Relaxed structures from a DFT study of these cases:
- Mo(CO)6 adsorbed on a full inhibitor layer of 1-octanethiol (bound by OctSH → C8H17S* + ½ H2; 5.9 per nm²) on bare Mo(110)
- the reaction [C8H17S]* + Mo(CO)6 → [C8H17S]Mo(CO)5* + CO at a full inhibitor layer of 1-octanethiol (bound by OctSH → C8H17S* + ½ H2; 5.9 per nm²) on bare Mo(110)
- the reaction Mo(CO)6 → Mo(CO)5* + CO* at a full inhibitor layer of 1-octanethiol (bound by OctSH → C8H17S* + ½ H2; 5.9 per nm²) on bare Mo(110)
- Mo(CO)6 adsorbed on a full inhibitor layer of 1-octanethiol (bound by OctSH → C8H17S* + ½ H2; 5.9 per nm²), less one molecule per cell, on bare Mo(110)
- the reaction [C8H17S]* + Mo(CO)6 → [C8H17S]Mo(CO)5* + CO at a full inhibitor layer of 1-octanethiol (bound by OctSH → C8H17S* + ½ H2; 5.9 per nm²), less one molecule per cell, on bare Mo(110)
- the reaction Mo(CO)6 → Mo(CO)5* + CO* at a full inhibitor layer of 1-octanethiol (bound by OctSH → C8H17S* + ½ H2; 5.9 per nm²), less one molecule per cell, on bare Mo(110)

They can include metastable forms and reference structures, such as a clean host or a free molecule. Learned potentials proposed many of the starting structures, and made any amorphous part.

A slab (C64H136Mo88S8), relaxed in r2SCAN+rVV10 with the first 44 atoms held:
296
Lattice="12.9631 0 0 -6.1003 11.8623 0 0 0 32.5" pbc="T T F"
Mo 6.482 0 6
Mo 9.15 0.539 6
Mo 11.819 1.078 6
Mo 1.525 1.618 6
Mo 4.194 2.157 6
Mo 6.863 2.696 6
Mo 9.532 3.235 6
Mo -0.762 3.774 6
Mo 1.906 4.314 6
Mo 4.575 4.853 6
Mo 7.244 5.392 6
Mo -3.05 5.931 6
Mo -0.381 6.47 6
Mo 2.288 7.01 6
Mo 4.957 7.549 6
Mo 7.625 8.088 6
Mo -2.669 8.627 6
Mo 0 9.166 6
Mo 2.669 9.706 6
Mo 5.338 10.245 6
Mo -4.957 10.784 6
Mo -2.288 11.323 6
Mo 0 0 8.223
Mo 2.669 0.539 8.223
Mo 5.338 1.078 8.223
Mo 8.007 1.618 8.223
Mo 10.676 2.157 8.223
Mo 0.381 2.696 8.223
Mo 3.05 3.235 8.223
Mo 5.719 3.774 8.223
Mo 8.388 4.314 8.223
Mo -1.906 4.853 8.223
Mo 0.763 5.392 8.223
Mo 3.431 5.931 8.223
Mo 6.1 6.47 8.223
Mo 8.769 7.01 8.223
Mo -1.525 7.549 8.223
Mo 1.144 8.088 8.223
Mo 3.813 8.627 8.223
Mo 6.482 9.166 8.223
Mo -3.813 9.706 8.223
Mo -1.144 10.245 8.223
Mo 1.525 10.784 8.223
Mo 4.194 11.323 8.223
Mo 11.799 1.092 10.426
Mo 1.533 1.598 10.434
Mo 4.188 2.159 10.443
Mo 6.843 2.714 10.437
Mo 9.555 3.221 10.443
Mo 1.877 4.34 10.434
Mo 9.889 5.96 10.434
Mo 2.301 6.99 10.435
Mo 4.954 7.566 10.443
Mo -2.654 8.621 10.446
Mo 2.649 9.713 10.447
Mo 5.35 10.233 10.45
Mo -2.304 11.341 10.433
Mo 0.402 11.843 10.431
Mo 9.157 0.537 10.463
Mo -0.773 3.78 10.461
Mo 4.596 4.853 10.483
Mo 7.227 5.381 10.469
Mo -0.404 6.473 10.47
Mo 7.622 8.085 10.483
Mo 0.011 9.161 10.456
Mo -4.946 10.786 10.458
Mo 3.015 3.221 12.536
Mo 5.375 1.02 12.572
Mo 8.002 1.601 12.565
Mo 0.368 2.666 12.566
Mo 8.407 4.318 12.579
Mo -1.901 4.876 12.631
Mo 3.419 5.942 12.639
Mo 8.849 7.033 12.604
Mo 1.181 8.094 12.586
Mo 3.812 8.601 12.614
Mo -3.81 9.678 12.613
Mo -1.117 10.271 12.556
Mo 4.217 11.309 12.577
Mo -6.097 11.859 12.572
Mo 2.682 0.55 12.746
Mo 5.67 3.703 12.745
Mo 0.807 5.378 12.712
Mo 6.104 6.464 12.685
Mo -1.54 7.527 12.678
Mo 6.506 9.156 12.694
Mo 1.553 10.784 12.707
Mo 10.651 2.137 12.778
S 4.15 2.132 14.323
S -0.249 8.95 14.34
S 9.259 0.722 14.411
S -0.941 3.58 14.389
S 7.005 4.967 14.378
S -4.754 11.095 14.399
S 5.196 8.169 14.541
S 2.266 5.331 14.71
H 2.484 7.594 15.605
H 5.475 10.257 15.71
H 1.336 0.954 16.014
H 9.344 5.405 15.963
H 9.069 2.343 16.139
C 4.096 2.546 16.116
H 4.016 3.635 16.11
H -0.856 5.191 16.108
C 2.264 6.62 16.05
C 5.297 9.238 16.064
C -4.745 11.731 16.14
C 9.149 1.253 16.205
C -0.95 4.103 16.18
C 7.243 5.051 16.204
C -0.479 8.909 16.172
H 6.209 2.308 16.325
H 8.419 6.85 16.308
H -1.498 9.262 16.348
H 1.554 9.534 16.443
H 3.159 2.141 16.503
H 1.107 3.61 16.516
H 7.287 4.013 16.54
H 1.253 6.637 16.467
H -0.414 7.86 16.472
H 4.296 9.192 16.506
H -2.634 11.539 16.468
H 8.199 0.852 16.57
H 11.256 1.076 16.574
H -1.948 3.866 16.559
H 6.35 5.521 16.623
C 8.515 5.79 16.569
H 7.348 8.898 16.575
H 0.376 10.82 16.636
H -5.697 11.421 16.577
H 4.281 6.273 16.661
C 5.303 2.084 16.899
C 0.566 9.764 16.861
H 5.289 0.996 17.03
C 0.15 3.511 17.04
C 6.36 8.75 17.027
C -3.57 11.274 16.976
C 10.313 0.821 17.074
C 3.279 6.202 17.102
H -3.578 10.18 17.061
H -0.027 2.441 17.195
H 6.248 7.669 17.173
H 4.201 11.594 17.185
H 3.121 5.143 17.337
H -2.064 6.167 18
H 5.281 3.879 18.061
C 8.813 5.624 18.056
C 5.325 2.799 18.244
H 0.411 5.296 18.209
H 3.377 8.055 18.22
H 2.467 1.142 18.252
H 10.321 2.569 18.338
H 8.989 4.56 18.267
H 6.385 10.526 18.25
C 2.468 0.051 18.36
C 0.209 4.231 18.387
C 3.221 6.986 18.408
H -3.139 7.5 18.375
C 6.289 9.443 18.383
C 0.575 9.519 18.362
C 10.248 1.478 18.454
H 7.45 2.719 18.547
H 0.746 8.451 18.541
H 7.921 5.895 18.638
C -2.965 6.433 18.565
H 2.614 10.161 18.666
H 4.41 2.555 18.8
H 2.214 6.898 18.835
H 5.292 9.285 18.818
H -0.414 9.735 18.78
H -4.594 11.664 18.826
H -1.539 11.747 18.841
H 9.264 1.288 18.898
H 2.244 3.726 18.898
H -0.779 4.191 18.864
H -4.619 9.138 18.936
H 12.313 1.113 18.973
H 5.25 6.587 19.017
H 1.417 11.395 19.01
C 6.535 2.506 19.112
C 1.624 10.322 19.116
C -2.507 11.515 19.303
C 11.32 1.005 19.429
H 6.571 1.438 19.362
C 1.248 3.685 19.359
C 4.237 6.486 19.43
C 7.35 8.964 19.365
H 7.265 7.877 19.496
H -2.52 10.427 19.455
H 1.046 2.625 19.555
H 4.083 5.41 19.587
H 5.086 11.796 19.616
H 6.452 4.398 20.115
C -2.732 6.207 20.053
H -0.661 6.796 20.133
H -2.533 5.14 20.228
C 6.521 3.337 20.387
H 3.463 1.446 20.473
H 1.473 5.509 20.479
H -1.786 8.096 20.472
C 3.492 0.363 20.645
H 11.434 2.825 20.576
H 9.301 6.426 20.596
H 4.286 8.281 20.623
C 1.657 9.94 20.587
H 7.346 10.734 20.579
H 8.645 3.359 20.706
C 1.258 4.45 20.677
C -1.601 7.029 20.651
H 1.865 8.866 20.665
C 7.262 9.65 20.72
C 11.282 1.753 20.757
C 4.163 7.2 20.773
H 5.608 3.111 20.956
H 0.657 10.079 21.012
H 3.674 10.573 21.017
H 2.533 0.111 21.117
H 5.587 0.277 21.126
H 0.248 4.428 21.106
H 10.28 1.661 21.192
H 3.158 7.071 21.194
H 6.265 9.483 21.151
H 0.349 1.313 21.339
C 7.736 3.132 21.276
H 3.265 3.965 21.292
H -3.644 9.357 21.279
H 6.201 6.851 21.363
C 2.664 10.706 21.429
H 2.454 11.782 21.364
C 4.627 0.047 21.607
H 7.81 2.074 21.561
C 2.249 3.926 21.708
C -4.64 9.196 21.713
C 12.305 1.263 21.774
C 5.195 6.708 21.779
H -1.456 10.83 21.816
H 2.046 2.867 21.908
H 5.08 5.626 21.918
H 8.239 8.113 21.875
H 12.121 0.204 21.987
C -1.433 6.789 22.147
H 7.627 5.047 22.23
H -1.24 5.723 22.319
H 0.639 7.411 22.281
C 7.697 3.996 22.528
H 4.473 1.892 22.683
H -2.382 7.006 22.651
H -0.514 8.687 22.65
H 2.388 5.765 22.807
C -0.318 7.618 22.767
C 4.525 0.822 22.913
H -0.488 3.108 22.86
H 9.831 4.021 22.89
H 2.859 9.195 22.938
C 2.648 10.269 22.888
H -4.665 10.999 22.871
C 2.211 4.705 23.018
H 5.188 8.488 22.981
C -4.725 9.921 23.05
C -0.688 2.052 23.076
H 6.778 3.778 23.086
C 5.106 7.405 23.131
H 1.635 10.395 23.285
H 3.578 0.573 23.408
H 6.64 0.796 23.384
C 8.906 3.801 23.429
H 1.2 4.65 23.44
H 4.662 10.893 23.396
H 11.263 2.017 23.491
H 7.25 9.745 23.494
H 4.24 4.264 23.644
H 4.11 7.236 23.558
H -2.645 9.679 23.608
H 9.53 0.244 23.73
H 1.32 1.533 23.713
H 7.172 7.103 23.722
H 8.967 2.767 23.781
H -0.203 7.413 23.833
C 3.638 11.032 23.753
C 5.685 0.559 23.862
C 3.223 4.216 24.045
C -3.638 9.505 24.031
C 0.302 1.541 24.113
C 6.167 6.945 24.122
H -0.384 11.369 24.159
H 3.03 3.178 24.326
H 8.867 4.45 24.306
H 6.066 5.879 24.339
H -3.71 8.441 24.273
H 0.06 0.518 24.413
H 5.608 1.16 24.77
H 3.603 10.708 24.795
H 0.304 2.162 25.011
H 3.196 4.82 24.954
H -3.705 10.065 24.966
H 6.095 7.488 25.066
